Relaxed structures: F-43m BAs(110) on Fm-3m TbN(100)

3 cells of BAs(110) on 4 of TbN(100), with [1-10] along [011]; the film is strained by +2.8% and −3.1% in the plane and +0.7% along its normal. The learned potential PET-MAD placed the film on the substrate, for up to three pairs of terminations. DFT then relaxed up to 6 Å on each side of the interface, with the rest of the substrate held and the rest of the film rigid, and the same atoms of each slab alone.

The interface (42 As, 42 B, 36 N and 36 Tb atoms), relaxed in r2SCAN+rVV10:
156
Lattice="3.4758 0 0 0 13.9032 0 0 0 60.48" pbc="T T F"
N 1.733 1.734 7.84
Tb 0 3.474 7.806
N 1.733 5.21 7.84
Tb 0 6.95 7.806
N 1.733 8.686 7.84
Tb 0 10.425 7.806
N 1.733 12.162 7.84
Tb 0 13.901 7.806
N 3.47 -0.001 10.162
Tb 1.742 1.739 10.179
N 3.47 3.474 10.162
Tb 1.742 5.214 10.179
N 3.47 6.95 10.162
Tb 1.742 8.69 10.179
N 3.47 10.426 10.162
Tb 1.742 12.166 10.179
Tb 0 0 12.622
N 1.738 1.738 12.622
Tb 0 3.476 12.622
N 1.738 5.214 12.622
Tb 0 6.952 12.622
N 1.738 8.69 12.622
Tb 0 10.427 12.622
N 1.738 12.165 12.622
N 0 0 15.08
Tb 1.738 1.738 15.08
N 0 3.476 15.08
Tb 1.738 5.214 15.08
N 0 6.952 15.08
Tb 1.738 8.69 15.08
N 0 10.427 15.08
Tb 1.738 12.165 15.08
Tb 0 0 17.537
N 1.738 1.738 17.537
Tb 0 3.476 17.537
N 1.738 5.214 17.537
Tb 0 6.952 17.537
N 1.738 8.69 17.537
Tb 0 10.427 17.537
N 1.738 12.165 17.537
N 0 0 19.995
Tb 1.738 1.738 19.995
N 0 3.476 19.995
Tb 1.738 5.214 19.995
N 0 6.952 19.995
Tb 1.738 8.69 19.995
N 0 10.427 19.995
Tb 1.738 12.165 19.995
Tb 0 0 22.453
N 1.738 1.738 22.453
Tb 0 3.476 22.453
N 1.738 5.214 22.453
Tb 0 6.952 22.453
N 1.738 8.69 22.453
Tb 0 10.427 22.453
N 1.738 12.165 22.453
N 3.475 0.001 24.928
Tb 1.738 1.742 24.906
N 3.475 3.473 24.912
Tb 1.738 5.22 24.898
N 3.475 6.955 24.925
Tb 1.738 8.696 24.924
N 3.475 10.433 24.94
Tb 1.738 12.164 24.931
N 1.736 1.758 27.24
N 1.735 5.222 27.194
N 1.735 8.66 27.237
Tb 0.001 0.036 27.342
Tb 0 3.504 27.313
Tb 3.475 6.929 27.33
N 1.735 12.149 27.278
Tb 3.475 10.421 27.377
As 3.464 9.012 30.218
As 3.465 4.349 30.286
As 3.464 13.564 30.323
B 1.727 3.345 30.734
B 1.726 8.015 30.672
B 1.726 12.558 30.717
B 3.465 0.772 32.116
As 1.727 1.906 32.113
B 3.465 5.447 32.097
As 1.727 6.59 32.095
B 3.465 10.014 32.129
As 1.727 11.146 32.126
B 1.727 3.101 33.821
As 3.465 4.255 33.796
B 1.727 7.724 33.836
As 3.465 8.862 33.819
B 1.727 12.357 33.826
As 3.465 13.505 33.808
B 3.465 0.765 35.515
As 1.727 1.916 35.514
B 3.465 5.4 35.515
As 1.727 6.55 35.514
B 3.465 10.034 35.515
As 1.727 11.185 35.514
B 1.727 3.083 37.217
As 3.465 4.233 37.216
B 1.727 7.717 37.217
As 3.465 8.867 37.216
B 1.727 12.351 37.217
As 3.465 13.502 37.216
B 3.465 0.765 38.92
As 1.727 1.916 38.919
B 3.465 5.4 38.92
As 1.727 6.55 38.919
B 3.465 10.034 38.92
As 1.727 11.185 38.919
B 1.727 3.083 40.622
As 3.465 4.233 40.621
B 1.727 7.717 40.622
As 3.465 8.867 40.621
B 1.727 12.351 40.622
As 3.465 13.502 40.621
B 3.465 0.765 42.325
As 1.727 1.916 42.324
B 3.465 5.4 42.325
As 1.727 6.55 42.324
B 3.465 10.034 42.325
As 1.727 11.185 42.324
B 1.727 3.083 44.027
As 3.465 4.233 44.026
B 1.727 7.717 44.027
As 3.465 8.867 44.026
B 1.727 12.351 44.027
As 3.465 13.502 44.026
B 3.465 0.765 45.73
As 1.727 1.916 45.729
B 3.465 5.4 45.73
As 1.727 6.55 45.729
B 3.465 10.034 45.73
As 1.727 11.185 45.729
B 1.727 3.083 47.432
As 3.465 4.233 47.431
B 1.727 7.717 47.432
As 3.465 8.867 47.431
B 1.727 12.351 47.432
As 3.465 13.502 47.431
B 3.465 0.772 49.116
As 1.727 1.924 49.134
B 3.465 5.407 49.116
As 1.727 6.559 49.134
B 3.465 10.041 49.116
As 1.727 11.193 49.134
As 3.468 4.221 50.831
As 3.468 8.855 50.831
As 3.468 13.49 50.831
B 1.73 3.086 50.854
B 1.73 7.72 50.854
B 1.73 12.355 50.854
B 3.467 1.043 52.187
B 3.467 5.678 52.187
B 3.467 10.312 52.187
As 1.73 2.012 52.702
As 1.73 6.647 52.702
As 1.73 11.281 52.702

The strained slab of F-43m BAs(110) alone (42 As and 42 B atoms), relaxed in r2SCAN+rVV10:
84
Lattice="3.4758 0 0 0 13.9032 0 0 0 35.84" pbc="T T F"
As 3.462 4.368 6.668
As 3.461 9.002 6.667
As 3.461 13.637 6.668
B 1.724 3.39 7.21
B 1.723 8.024 7.209
B 1.723 12.659 7.21
B 3.462 0.783 8.544
B 3.462 5.418 8.544
B 3.462 10.052 8.544
As 1.724 1.922 8.565
As 1.724 6.557 8.564
As 1.724 11.191 8.565
B 1.724 3.107 10.277
As 3.462 4.253 10.251
B 1.724 7.742 10.277
As 3.462 8.888 10.251
B 1.724 12.376 10.277
As 3.462 13.522 10.251
B 3.462 0.781 11.961
As 1.724 1.931 11.96
B 3.462 5.415 11.961
As 1.724 6.566 11.96
B 3.462 10.05 11.961
As 1.724 11.2 11.96
B 1.724 3.098 13.664
As 3.462 4.248 13.663
B 1.724 7.732 13.664
As 3.462 8.883 13.663
B 1.724 12.367 13.664
As 3.462 13.517 13.663
B 3.462 0.781 15.366
As 1.724 1.931 15.365
B 3.462 5.415 15.366
As 1.724 6.566 15.365
B 3.462 10.05 15.366
As 1.724 11.2 15.365
B 1.724 3.098 17.069
As 3.462 4.248 17.068
B 1.724 7.732 17.069
As 3.462 8.883 17.068
B 1.724 12.367 17.069
As 3.462 13.517 17.068
B 3.462 0.781 18.771
As 1.724 1.931 18.77
B 3.462 5.415 18.771
As 1.724 6.566 18.77
B 3.462 10.05 18.771
As 1.724 11.2 18.77
B 1.724 3.098 20.474
As 3.462 4.248 20.473
B 1.724 7.732 20.474
As 3.462 8.883 20.473
B 1.724 12.367 20.474
As 3.462 13.517 20.473
B 3.462 0.781 22.176
As 1.724 1.931 22.175
B 3.462 5.415 22.176
As 1.724 6.566 22.175
B 3.462 10.05 22.176
As 1.724 11.2 22.175
B 1.724 3.098 23.879
As 3.462 4.248 23.878
B 1.724 7.732 23.879
As 3.462 8.883 23.878
B 1.724 12.367 23.879
As 3.462 13.517 23.878
B 3.463 0.788 25.562
As 1.724 1.94 25.581
B 3.463 5.422 25.562
As 1.724 6.574 25.581
B 3.463 10.056 25.562
As 1.724 11.208 25.581
B 1.727 3.101 27.3
As 3.465 4.237 27.278
B 1.727 7.736 27.3
As 3.465 8.871 27.278
B 1.727 12.37 27.3
As 3.465 13.505 27.278
B 3.465 1.059 28.634
B 3.465 5.693 28.634
B 3.465 10.328 28.634
As 1.727 2.028 29.148
As 1.727 6.662 29.148
As 1.727 11.296 29.148
